Relaxed structures: I4/mmm ZrAl3(101) on P63/m AcBr3(10-11)

4 cells of ZrAl3(101) on 2 of AcBr3(10-11), with [010] along [1-210]; the film is strained by +1.2% and −4.3% in the plane and +1.1% along its normal. The learned potential PET-MAD placed the film on the substrate, for up to three pairs of terminations. DFT then relaxed up to 6 Å on each side of the interface, with the rest of the substrate held and the rest of the film rigid, and the same atoms of each slab alone.

The interface (20 Ac, 72 Al, 60 Br and 24 Zr atoms), relaxed in r2SCAN+rVV10:
176
Lattice="8.0832 0 0 0 16.87 0 0 0 44.8" pbc="T T F"
Br 2.186 6.242 6.811
Br 6.227 14.677 6.811
Br 0.473 2.437 6.922
Br 4.515 10.871 6.922
Br 7.014 7.639 7.699
Br 2.972 16.074 7.699
Ac 4.067 8.091 8.418
Ac 0.026 16.526 8.418
Ac 0.058 4.901 8.873
Ac 4.1 13.335 8.873
Br 4.892 5.022 9.066
Br 0.85 13.457 9.066
Br 6.699 2.039 9.925
Br 2.657 10.474 9.925
Br 1.873 6.972 10.454
Br 5.914 15.407 10.454
Br 2.12 3.136 10.567
Br 6.162 11.572 10.567
Br 5.45 8.042 11.202
Br 1.408 16.477 11.202
Br 7.276 5.042 11.971
Br 3.234 13.476 11.971
Ac 4.042 5.284 12.119
Ac 0 13.719 12.119
Ac 0 2.034 12.77
Ac 4.042 10.469 12.77
Br 4.893 2.318 12.961
Br 0.852 10.753 12.961
Br 2.743 7.718 13.756
Br 6.784 16.153 13.756
Br 1.891 4.185 14.216
Br 5.933 12.62 14.216
Br 2.151 0.507 14.579
Br 6.192 8.942 14.579
Br 5.34 5.409 15.039
Br 1.299 13.844 15.039
Br 7.231 2.374 15.834
Br 3.19 10.809 15.834
Ac 4.042 2.658 16.025
Ac 0 11.093 16.025
Ac 4.042 7.844 16.676
Ac 0 16.279 16.676
Br 0.852 8.128 16.867
Br 4.893 16.563 16.867
Br 2.743 5.093 17.662
Br 6.784 13.528 17.662
Br 1.891 1.56 18.122
Br 5.933 9.995 18.122
Br 6.192 6.317 18.485
Br 2.151 14.752 18.485
Br 5.34 2.784 18.945
Br 1.299 11.219 18.945
Br 3.19 8.184 19.74
Br 7.231 16.619 19.74
Ac 4.042 0.033 19.93
Ac 0 8.468 19.93
Ac 3.961 5.178 20.55
Ac 0.08 13.606 20.563
Br 0.728 5.516 20.694
Br 4.999 13.939 20.654
Br 2.545 2.409 21.536
Br 6.852 10.929 21.706
Br 5.809 7.407 21.896
Br 2.046 15.666 21.935
Br 2.351 12.029 22.392
Br 5.935 3.711 22.51
Br 1.303 8.607 22.888
Br 5.178 0.277 23.044
Br 2.879 5.534 23.454
Br 7.465 14.112 23.547
Ac 4.358 14.219 23.683
Ac 7.873 5.961 23.772
Ac 3.463 2.604 24.573
Ac 0.251 11.046 24.619
Br 1.419 0.03 25.04
Br 0.468 3.371 25.125
Br 6.414 8.511 25.059
Br 5.46 11.868 25.283
Br 5.234 4.982 25.715
Br 2.152 13.344 25.657
Al 5.729 15.388 26.805
Al 3.049 15.735 26.807
Al 0.983 6.891 26.872
Al 3.726 6.933 26.874
Al 4.65 0.935 27.437
Al 2.421 9.217 27.401
Al 0.571 0.459 27.545
Al 6.562 8.857 27.585
Al 2.497 2.217 28.128
Al 6.746 2.239 28.106
Al 0.356 10.663 28.098
Al 4.556 10.592 28.155
Zr 0.559 4.278 28.255
Zr 6.473 12.69 28.298
Zr 4.608 4.226 28.357
Zr 2.481 12.627 28.362
Al 0.469 14.614 28.728
Al 6.61 6.216 28.761
Al 2.515 6.099 29.045
Al 4.488 14.528 29.008
Zr 6.545 16.496 29.332
Zr 4.53 8.034 29.39
Zr 0.525 8.072 29.424
Zr 2.531 16.486 29.406
Al 4.557 1.747 30.009
Al 0.524 1.758 30.018
Al 2.495 10.171 29.99
Al 6.535 10.198 30.017
Al 0.455 12.198 30.34
Al 2.522 3.736 30.376
Al 6.607 3.759 30.352
Al 4.524 12.163 30.38
Al 0.472 5.697 30.827
Al 4.583 5.691 30.83
Al 2.469 14.121 30.824
Al 6.574 14.139 30.804
Al 6.56 7.732 31.341
Al 0.484 16.15 31.325
Al 4.548 16.169 31.349
Al 2.523 7.752 31.369
Al 2.525 1.301 31.899
Al 6.564 1.302 31.878
Al 0.492 9.743 31.89
Al 4.529 9.737 31.888
Zr 0.498 3.405 32.42
Zr 4.545 3.399 32.394
Zr 2.507 11.835 32.395
Zr 6.555 11.842 32.414
Al 2.517 5.283 32.839
Al 6.558 5.283 32.839
Al 0.496 13.718 32.839
Al 4.537 13.718 32.839
Zr 0.496 7.159 33.274
Zr 4.538 7.159 33.274
Zr 2.517 15.594 33.274
Zr 6.559 15.594 33.274
Al 0.494 0.851 33.804
Al 4.536 0.851 33.804
Al 2.515 9.286 33.804
Al 6.557 9.286 33.804
Al 2.517 2.854 34.358
Al 6.558 2.854 34.358
Al 0.496 11.289 34.358
Al 4.537 11.289 34.358
Al 0.494 4.821 34.83
Al 4.536 4.821 34.83
Al 2.515 13.256 34.83
Al 6.556 13.256 34.83
Al 2.516 6.792 35.241
Al 6.558 6.792 35.241
Al 0.495 15.227 35.241
Al 4.537 15.227 35.241
Al 2.515 0.394 35.634
Al 6.556 0.394 35.634
Al 0.494 8.829 35.634
Al 4.536 8.829 35.634
Zr 0.495 2.503 36.338
Zr 4.536 2.503 36.338
Zr 2.516 10.938 36.338
Zr 6.557 10.938 36.338
Al 2.515 4.39 36.945
Al 6.557 4.39 36.945
Al 0.494 12.825 36.945
Al 4.536 12.825 36.945
Zr 0.494 6.32 37.166
Zr 4.536 6.32 37.166
Zr 2.515 14.755 37.166
Zr 6.557 14.755 37.166
Al 2.515 8.246 37.578
Al 6.556 8.246 37.578
Al 0.494 16.681 37.578
Al 4.536 16.681 37.578
Al 2.516 1.32 38.114
Al 6.557 1.32 38.114
Al 0.495 9.755 38.114
Al 4.537 9.755 38.114

The strained slab of I4/mmm ZrAl3(101) alone (72 Al and 24 Zr atoms), relaxed in r2SCAN+rVV10:
96
Lattice="8.0832 0 0 0 16.87 0 0 0 25.6" pbc="T T F"
Al 1.071 6.713 7.199
Al 3.909 6.734 7.194
Al 5.952 15.145 7.198
Al 3.11 15.166 7.195
Al 4.531 0.527 7.808
Al 2.493 8.968 7.808
Al 0.476 0.698 7.895
Al 6.548 9.13 7.895
Al 2.534 2.231 8.312
Al 6.506 2.251 8.297
Al 0.516 10.686 8.298
Al 4.492 10.667 8.313
Zr 0.489 4.272 8.665
Zr 4.509 4.304 8.672
Zr 2.515 12.738 8.671
Zr 6.535 12.707 8.666
Al 6.55 6.278 8.795
Al 0.474 14.713 8.793
Al 2.495 6.157 9.419
Al 4.528 14.592 9.418
Zr 0.465 8.104 9.738
Zr 4.539 8.098 9.739
Zr 2.485 16.533 9.739
Zr 6.56 16.538 9.737
Al 0.482 1.788 10.33
Al 4.519 1.755 10.274
Al 2.505 10.19 10.275
Al 6.541 10.222 10.33
Al 6.535 3.76 10.64
Al 0.488 12.195 10.64
Al 2.505 3.727 10.683
Al 4.519 12.163 10.684
Al 0.419 5.732 11.139
Al 4.578 5.731 11.143
Al 2.446 14.166 11.143
Al 6.605 14.167 11.139
Al 2.502 7.778 11.688
Al 6.542 7.766 11.67
Al 0.482 16.2 11.67
Al 4.523 16.213 11.687
Al 2.51 1.323 12.209
Al 6.534 1.33 12.201
Al 0.49 9.765 12.201
Al 4.514 9.758 12.209
Zr 0.474 3.43 12.714
Zr 4.527 3.434 12.718
Zr 2.497 11.869 12.717
Zr 6.55 11.866 12.714
Al 2.502 5.305 13.164
Al 6.543 5.305 13.164
Al 0.481 13.74 13.164
Al 4.522 13.74 13.164
Zr 0.482 7.181 13.599
Zr 4.523 7.181 13.599
Zr 2.502 15.616 13.599
Zr 6.544 15.616 13.599
Al 0.48 0.873 14.129
Al 4.521 0.873 14.129
Al 2.5 9.308 14.129
Al 6.542 9.308 14.129
Al 2.502 2.876 14.684
Al 6.543 2.876 14.684
Al 0.481 11.311 14.684
Al 4.523 11.311 14.684
Al 0.479 4.843 15.155
Al 4.521 4.843 15.155
Al 2.5 13.278 15.155
Al 6.542 13.278 15.155
Al 2.501 6.815 15.566
Al 6.543 6.815 15.566
Al 0.48 15.25 15.566
Al 4.522 15.25 15.566
Al 2.5 0.416 15.959
Al 6.541 0.416 15.959
Al 0.479 8.851 15.959
Al 4.521 8.851 15.959
Zr 0.48 2.525 16.663
Zr 4.521 2.525 16.663
Zr 2.501 10.96 16.663
Zr 6.542 10.96 16.663
Al 2.5 4.412 17.271
Al 6.542 4.412 17.271
Al 0.48 12.847 17.271
Al 4.521 12.847 17.271
Zr 0.479 6.342 17.491
Zr 4.521 6.342 17.491
Zr 2.5 14.777 17.491
Zr 6.542 14.777 17.491
Al 2.5 8.269 17.904
Al 6.542 8.269 17.904
Al 0.479 16.704 17.904
Al 4.521 16.704 17.904
Al 2.501 1.342 18.439
Al 6.542 1.342 18.439
Al 0.48 9.777 18.439
Al 4.522 9.777 18.439

The interface (20 Ac, 72 Al, 60 Br and 24 Zr atoms), relaxed in r2SCAN+rVV10:
176
Lattice="8.0832 0 0 0 16.87 0 0 0 44.8" pbc="T T F"
Br 2.186 6.242 6.719
Br 6.227 14.677 6.719
Br 0.473 2.437 6.83
Br 4.515 10.871 6.83
Br 7.014 7.639 7.608
Br 2.972 16.074 7.608
Ac 4.067 8.091 8.326
Ac 0.026 16.526 8.326
Ac 0.058 4.901 8.781
Ac 4.1 13.335 8.781
Br 4.892 5.022 8.974
Br 0.85 13.457 8.974
Br 6.699 2.039 9.833
Br 2.657 10.474 9.833
Br 1.873 6.972 10.362
Br 5.914 15.407 10.362
Br 2.12 3.136 10.475
Br 6.162 11.572 10.475
Br 5.45 8.042 11.11
Br 1.408 16.477 11.11
Br 7.276 5.042 11.879
Br 3.234 13.476 11.879
Ac 4.042 5.284 12.027
Ac 0 13.719 12.027
Ac 0 2.034 12.678
Ac 4.042 10.469 12.678
Br 4.893 2.318 12.869
Br 0.852 10.753 12.869
Br 2.743 7.718 13.664
Br 6.784 16.153 13.664
Br 1.891 4.185 14.124
Br 5.933 12.62 14.124
Br 2.151 0.507 14.487
Br 6.192 8.942 14.487
Br 5.34 5.409 14.947
Br 1.299 13.844 14.947
Br 7.231 2.374 15.742
Br 3.19 10.809 15.742
Ac 4.042 2.658 15.933
Ac 0 11.093 15.933
Ac 4.042 7.844 16.584
Ac 0 16.279 16.584
Br 0.852 8.128 16.775
Br 4.893 16.563 16.775
Br 2.743 5.093 17.57
Br 6.784 13.528 17.57
Br 1.891 1.56 18.03
Br 5.933 9.995 18.03
Br 6.192 6.317 18.393
Br 2.151 14.752 18.393
Br 5.34 2.784 18.853
Br 1.299 11.219 18.853
Br 3.19 8.184 19.648
Br 7.231 16.619 19.648
Ac 4.042 0.033 19.838
Ac 0 8.468 19.838
Ac 3.953 5.186 20.471
Ac 0.064 13.613 20.497
Br 0.779 5.533 20.696
Br 4.974 13.961 20.693
Br 2.548 2.429 21.398
Br 6.81 10.898 21.576
Br 5.864 7.314 21.742
Br 1.987 15.73 21.851
Br 5.986 3.716 22.345
Br 2.289 12.079 22.33
Br 5.287 0.27 22.871
Br 1.29 8.557 22.907
Br 2.944 5.527 23.542
Br 7.41 14.078 23.509
Ac 4.258 14.334 23.738
Ac 7.852 5.907 23.808
Ac 3.562 2.551 24.354
Ac 0.062 10.962 24.512
Br 6.128 8.548 24.703
Br 0.541 3.061 24.917
Br 2.337 16.631 25.113
Br 5.374 11.91 25.332
Br 2.127 12.976 25.627
Br 5.482 4.383 25.713
Al 6.174 14.748 27.063
Al 0.252 6.276 27.18
Al 4.228 6.33 27.219
Zr 6.257 8.281 27.385
Zr 0.262 16.74 27.409
Zr 4.183 16.699 27.436
Zr 2.248 8.255 27.452
Al 2.214 14.664 27.588
Al 6.243 1.673 27.826
Al 0.198 10.173 27.835
Al 2.28 1.837 27.92
Al 4.2 10.144 27.92
Zr 0.187 3.634 28.225
Zr 6.226 12.043 28.25
Zr 4.316 3.663 28.292
Zr 2.194 12.03 28.363
Al 2.234 5.743 28.911
Al 6.278 5.796 28.922
Al 4.332 14.15 28.928
Al 0.054 14.159 28.855
Al 0.204 7.79 29.385
Al 4.239 7.812 29.435
Al 6.263 16.223 29.358
Al 2.218 16.435 29.467
Al 0.175 1.372 29.795
Al 4.277 1.364 29.811
Al 2.198 9.745 29.837
Al 6.269 9.778 29.814
Al 2.228 3.366 30.279
Al 6.279 3.381 30.284
Al 0.168 11.789 30.294
Al 4.242 11.78 30.303
Al 0.208 5.327 30.804
Al 4.241 5.334 30.818
Al 6.26 13.743 30.838
Al 2.205 13.78 30.769
Zr 2.211 7.441 31.391
Zr 6.263 7.448 31.385
Zr 0.195 15.886 31.35
Zr 4.243 15.893 31.358
Al 2.217 0.919 31.848
Al 6.267 0.894 31.818
Al 0.194 9.332 31.837
Al 4.235 9.331 31.837
Zr 0.193 2.79 32.233
Zr 4.252 2.787 32.237
Zr 2.216 11.224 32.233
Zr 6.256 11.215 32.249
Al 2.219 4.881 32.797
Al 6.261 4.881 32.797
Al 0.198 13.316 32.797
Al 4.24 13.316 32.797
Al 0.197 6.83 33.272
Al 4.239 6.83 33.272
Al 2.218 15.265 33.272
Al 6.259 15.265 33.272
Al 0.194 0.458 33.783
Al 4.235 0.458 33.783
Al 2.214 8.893 33.783
Al 6.256 8.893 33.783
Al 2.218 2.49 34.294
Al 6.26 2.49 34.294
Al 0.198 10.925 34.294
Al 4.239 10.925 34.294
Al 0.198 4.442 34.766
Al 4.239 4.442 34.766
Al 2.219 12.877 34.766
Al 6.26 12.877 34.766
Zr 2.216 6.544 35.235
Zr 6.258 6.544 35.235
Zr 0.196 14.979 35.235
Zr 4.237 14.979 35.235
Al 0.195 8.407 35.764
Al 4.237 8.407 35.764
Al 2.216 16.842 35.764
Al 6.257 16.842 35.764
Zr 0.197 1.895 36.229
Zr 4.239 1.895 36.229
Zr 2.218 10.33 36.229
Zr 6.259 10.33 36.229
Al 2.217 4.019 36.691
Al 6.259 4.019 36.691
Al 0.197 12.454 36.691
Al 4.238 12.454 36.691
Al 0.196 5.939 37.236
Al 4.237 5.939 37.236
Al 2.216 14.374 37.236
Al 6.258 14.374 37.236
Al 2.217 7.883 37.82
Al 6.259 7.883 37.82
Al 0.197 16.318 37.82
Al 4.238 16.318 37.82
Al 2.216 1.264 38.166
Al 6.258 1.264 38.166
Al 0.196 9.699 38.166
Al 4.237 9.699 38.166

The strained slab of I4/mmm ZrAl3(101) alone (72 Al and 24 Zr atoms), relaxed in r2SCAN+rVV10:
96
Lattice="8.0832 0 0 0 16.87 0 0 0 25.6" pbc="T T F"
Al 0.19 6.262 7.277
Al 4.232 6.262 7.277
Al 2.211 14.697 7.277
Al 6.253 14.697 7.277
Zr 2.211 8.24 7.581
Zr 6.253 8.24 7.581
Zr 0.19 16.675 7.581
Zr 4.232 16.675 7.581
Al 2.211 1.741 7.958
Al 6.253 1.741 7.958
Al 0.19 10.176 7.958
Al 4.232 10.176 7.958
Zr 0.19 3.633 8.46
Zr 4.232 3.633 8.46
Zr 2.211 12.068 8.46
Zr 6.253 12.068 8.46
Al 2.211 5.741 9.04
Al 6.253 5.741 9.04
Al 0.19 14.176 9.04
Al 4.232 14.176 9.04
Al 0.19 7.759 9.532
Al 4.232 7.759 9.532
Al 2.211 16.194 9.532
Al 6.253 16.194 9.532
Al 0.19 1.325 9.951
Al 4.232 1.325 9.951
Al 2.211 9.76 9.951
Al 6.253 9.76 9.951
Al 2.211 3.346 10.441
Al 6.253 3.346 10.441
Al 0.19 11.781 10.441
Al 4.232 11.781 10.441
Al 0.191 5.316 10.961
Al 4.232 5.316 10.961
Al 2.211 13.751 10.961
Al 6.253 13.751 10.961
Zr 2.211 7.443 11.531
Zr 6.253 7.443 11.531
Zr 0.19 15.878 11.531
Zr 4.232 15.878 11.531
Al 2.211 0.885 11.978
Al 6.252 0.885 11.978
Al 0.19 9.32 11.978
Al 4.231 9.32 11.978
Zr 0.19 2.769 12.385
Zr 4.232 2.769 12.385
Zr 2.211 11.204 12.385
Zr 6.253 11.204 12.385
Al 2.213 4.87 12.95
Al 6.254 4.87 12.95
Al 0.192 13.305 12.95
Al 4.233 13.305 12.95
Al 0.191 6.819 13.425
Al 4.232 6.819 13.425
Al 2.211 15.254 13.425
Al 6.253 15.254 13.425
Al 0.187 0.448 13.937
Al 4.229 0.448 13.937
Al 2.208 8.883 13.937
Al 6.25 8.883 13.937
Al 2.212 2.479 14.448
Al 6.253 2.479 14.448
Al 0.191 10.914 14.448
Al 4.233 10.914 14.448
Al 0.191 4.431 14.919
Al 4.233 4.431 14.919
Al 2.212 12.866 14.919
Al 6.254 12.866 14.919
Zr 2.21 6.533 15.388
Zr 6.252 6.533 15.388
Zr 0.189 14.968 15.388
Zr 4.231 14.968 15.388
Al 0.189 8.396 15.917
Al 4.23 8.396 15.917
Al 2.209 16.831 15.917
Al 6.251 16.831 15.917
Zr 0.191 1.885 16.382
Zr 4.232 1.885 16.382
Zr 2.211 10.319 16.382
Zr 6.253 10.319 16.382
Al 2.211 4.009 16.844
Al 6.253 4.009 16.844
Al 0.19 12.444 16.844
Al 4.232 12.444 16.844
Al 0.189 5.928 17.39
Al 4.231 5.928 17.39
Al 2.21 14.363 17.39
Al 6.252 14.363 17.39
Al 2.211 7.872 17.974
Al 6.253 7.872 17.974
Al 0.19 16.307 17.974
Al 4.232 16.307 17.974
Al 2.21 1.253 18.32
Al 6.252 1.253 18.32
Al 0.189 9.688 18.32
Al 4.231 9.688 18.32

The interface (20 Ac, 72 Al, 60 Br and 24 Zr atoms), relaxed in r2SCAN+rVV10:
176
Lattice="8.0832 0 0 0 16.87 0 0 0 46.08" pbc="T T F"
Br 2.186 6.242 7.13
Br 6.227 14.677 7.13
Br 0.473 2.437 7.241
Br 4.515 10.871 7.241
Br 7.014 7.639 8.019
Br 2.972 16.074 8.019
Ac 4.067 8.091 8.737
Ac 0.026 16.526 8.737
Ac 0.058 4.901 9.193
Ac 4.1 13.335 9.193
Br 4.892 5.022 9.385
Br 0.85 13.457 9.385
Br 6.699 2.039 10.245
Br 2.657 10.474 10.245
Br 1.873 6.972 10.773
Br 5.914 15.407 10.773
Br 2.12 3.136 10.887
Br 6.162 11.572 10.887
Br 5.45 8.042 11.521
Br 1.408 16.477 11.521
Br 7.276 5.042 12.29
Br 3.234 13.476 12.29
Ac 4.042 5.284 12.439
Ac 0 13.719 12.439
Ac 0 2.034 13.09
Ac 4.042 10.469 13.09
Br 4.893 2.318 13.28
Br 0.852 10.753 13.28
Br 2.743 7.718 14.075
Br 6.784 16.153 14.075
Br 1.891 4.185 14.535
Br 5.933 12.62 14.535
Br 2.151 0.507 14.898
Br 6.192 8.942 14.898
Br 5.34 5.409 15.358
Br 1.299 13.844 15.358
Br 7.231 2.374 16.154
Br 3.19 10.809 16.154
Ac 4.042 2.658 16.344
Ac 0 11.093 16.344
Ac 4.042 7.844 16.995
Ac 0 16.279 16.995
Br 0.852 8.128 17.186
Br 4.893 16.563 17.186
Br 2.743 5.093 17.981
Br 6.784 13.528 17.981
Br 1.891 1.56 18.441
Br 5.933 9.995 18.441
Br 6.192 6.317 18.804
Br 2.151 14.752 18.804
Br 5.34 2.784 19.264
Br 1.299 11.219 19.264
Br 3.19 8.184 20.059
Br 7.231 16.619 20.059
Ac 4.042 0.033 20.25
Ac 0 8.468 20.25
Ac 3.958 5.16 20.904
Ac 0.083 13.606 20.895
Br 0.745 5.501 21.033
Br 5.01 13.926 21.027
Br 2.593 2.397 21.904
Br 6.896 10.913 22.065
Br 5.818 7.378 22.197
Br 2.073 15.639 22.247
Br 2.419 12.02 22.701
Br 6.034 3.674 22.759
Br 1.327 8.544 23.217
Br 5.212 0.229 23.378
Br 2.909 5.503 23.874
Br 7.476 14.137 23.872
Ac 7.848 5.872 24.046
Ac 4.342 14.215 24.035
Ac 3.525 2.487 25.01
Ac 0.372 11.013 24.96
Br 1.456 0.039 25.288
Br 6.476 8.38 25.334
Br 0.614 3.489 25.658
Br 5.667 11.956 25.745
Br 5.363 4.726 26.081
Br 2.288 13.213 26.053
Al 0.762 0.214 27.702
Al 2.666 8.516 27.718
Al 4.73 16.848 27.666
Al 6.724 8.546 27.822
Al 6.732 1.6 28.223
Al 2.821 1.657 28.329
Al 0.66 10.079 28.27
Al 4.66 10.03 28.356
Zr 0.718 3.563 28.565
Zr 4.779 3.673 28.614
Zr 6.674 12.003 28.595
Zr 2.678 12.078 28.621
Al 2.692 5.558 28.945
Al 6.802 5.565 29.039
Al 0.629 13.946 29.044
Al 4.726 14.011 28.994
Zr 0.682 7.449 29.577
Zr 4.71 7.428 29.604
Zr 2.69 15.872 29.576
Zr 6.784 15.877 29.556
Al 0.69 1.13 30.241
Al 4.761 1.106 30.184
Al 2.68 9.551 30.221
Al 6.734 9.565 30.278
Al 2.715 3.147 30.594
Al 6.778 3.11 30.569
Al 0.654 11.566 30.589
Al 4.711 11.584 30.604
Al 0.706 5.095 31.017
Al 4.728 5.103 31.042
Al 2.696 13.544 31.037
Al 6.73 13.539 31.024
Al 2.698 7.098 31.547
Al 0.682 15.542 31.543
Al 4.731 15.545 31.531
Al 6.751 7.103 31.55
Al 2.72 0.67 32.057
Al 6.75 0.662 32.067
Al 0.68 9.1 32.085
Al 4.71 9.101 32.07
Zr 0.684 2.8 32.601
Zr 4.74 2.79 32.579
Zr 2.693 11.229 32.586
Zr 6.739 11.241 32.609
Al 2.711 4.672 33.049
Al 6.748 4.676 33.043
Al 0.681 13.114 33.048
Al 4.719 13.112 33.045
Zr 0.684 6.546 33.505
Zr 4.726 6.546 33.505
Zr 2.705 14.981 33.505
Zr 6.747 14.981 33.505
Al 0.683 0.199 34.008
Al 4.724 0.199 34.008
Al 2.704 8.634 34.008
Al 6.745 8.634 34.008
Al 2.705 2.188 34.496
Al 6.746 2.188 34.496
Al 0.684 10.623 34.496
Al 4.726 10.623 34.496
Al 0.681 4.238 35.049
Al 4.723 4.238 35.049
Al 2.702 12.673 35.049
Al 6.744 12.673 35.049
Al 2.705 6.221 35.554
Al 6.746 6.221 35.554
Al 0.684 14.656 35.554
Al 4.726 14.656 35.554
Al 0.683 8.196 35.959
Al 4.725 8.196 35.959
Al 2.704 16.631 35.959
Al 6.745 16.631 35.959
Zr 0.683 1.853 36.392
Zr 4.724 1.853 36.392
Zr 2.704 10.288 36.392
Zr 6.745 10.288 36.392
Al 2.704 3.726 37.127
Al 6.745 3.726 37.127
Al 0.683 12.161 37.127
Al 4.725 12.161 37.127
Zr 0.682 5.668 37.541
Zr 4.723 5.668 37.541
Zr 2.703 14.103 37.541
Zr 6.744 14.103 37.541
Al 2.703 7.786 37.872
Al 6.745 7.786 37.872
Al 0.683 16.221 37.872
Al 4.724 16.221 37.872
Al 2.703 1.152 38.388
Al 6.744 1.152 38.388
Al 0.682 9.587 38.388
Al 4.724 9.587 38.388
Al 0.682 3.108 39.023
Al 4.724 3.108 39.023
Al 2.703 11.543 39.023
Al 6.745 11.543 39.023

The strained slab of I4/mmm ZrAl3(101) alone (72 Al and 24 Zr atoms), relaxed in r2SCAN+rVV10:
96
Lattice="8.0832 0 0 0 16.87 0 0 0 25.6" pbc="T T F"
Al 0.69 0.136 7.203
Al 4.732 0.137 7.203
Al 2.711 8.571 7.203
Al 6.753 8.572 7.203
Al 2.711 1.679 7.578
Al 6.753 1.679 7.578
Al 0.691 10.114 7.578
Al 4.731 10.114 7.577
Zr 0.691 3.619 8.065
Zr 4.732 3.619 8.065
Zr 2.711 12.054 8.065
Zr 6.753 12.054 8.065
Al 2.711 5.568 8.353
Al 6.753 5.568 8.353
Al 0.69 14.003 8.353
Al 4.732 14.003 8.353
Zr 0.69 7.458 8.972
Zr 4.732 7.458 8.972
Zr 2.711 15.893 8.972
Zr 6.753 15.893 8.972
Al 0.691 1.138 9.646
Al 4.732 1.138 9.646
Al 2.711 9.573 9.646
Al 6.753 9.573 9.647
Al 2.711 3.144 9.997
Al 6.753 3.144 9.997
Al 0.69 11.579 9.997
Al 4.732 11.579 9.997
Al 0.69 5.128 10.439
Al 4.732 5.128 10.439
Al 2.711 13.562 10.439
Al 6.753 13.562 10.439
Al 2.712 7.125 10.942
Al 6.753 7.125 10.942
Al 0.691 15.56 10.942
Al 4.732 15.56 10.942
Al 2.711 0.676 11.48
Al 6.753 0.676 11.48
Al 0.69 9.111 11.48
Al 4.732 9.111 11.48
Zr 0.69 2.816 11.993
Zr 4.732 2.816 11.993
Zr 2.711 11.251 11.993
Zr 6.753 11.251 11.993
Al 2.711 4.69 12.451
Al 6.753 4.69 12.451
Al 0.691 13.125 12.452
Al 4.732 13.125 12.451
Zr 0.691 6.559 12.908
Zr 4.733 6.559 12.908
Zr 2.712 14.994 12.908
Zr 6.753 14.994 12.908
Al 0.689 0.212 13.411
Al 4.731 0.212 13.411
Al 2.71 8.647 13.411
Al 6.752 8.647 13.411
Al 2.711 2.2 13.899
Al 6.753 2.2 13.899
Al 0.691 10.635 13.899
Al 4.732 10.635 13.899
Al 0.688 4.25 14.452
Al 4.73 4.25 14.452
Al 2.709 12.685 14.452
Al 6.75 12.685 14.452
Al 2.712 6.233 14.958
Al 6.753 6.233 14.958
Al 0.691 14.668 14.958
Al 4.732 14.668 14.958
Al 0.69 8.208 15.363
Al 4.731 8.208 15.363
Al 2.71 16.643 15.363
Al 6.752 16.643 15.363
Zr 0.689 1.865 15.795
Zr 4.731 1.865 15.795
Zr 2.71 10.3 15.795
Zr 6.752 10.3 15.795
Al 2.71 3.738 16.531
Al 6.752 3.738 16.531
Al 0.69 12.173 16.531
Al 4.731 12.173 16.531
Zr 0.689 5.681 16.944
Zr 4.73 5.681 16.944
Zr 2.709 14.116 16.944
Zr 6.751 14.116 16.944
Al 2.71 7.798 17.276
Al 6.752 7.798 17.276
Al 0.689 16.233 17.276
Al 4.731 16.233 17.276
Al 2.709 1.164 17.792
Al 6.751 1.164 17.792
Al 0.689 9.599 17.792
Al 4.73 9.599 17.792
Al 0.689 3.12 18.426
Al 4.73 3.12 18.426
Al 2.71 11.555 18.426
Al 6.751 11.555 18.426
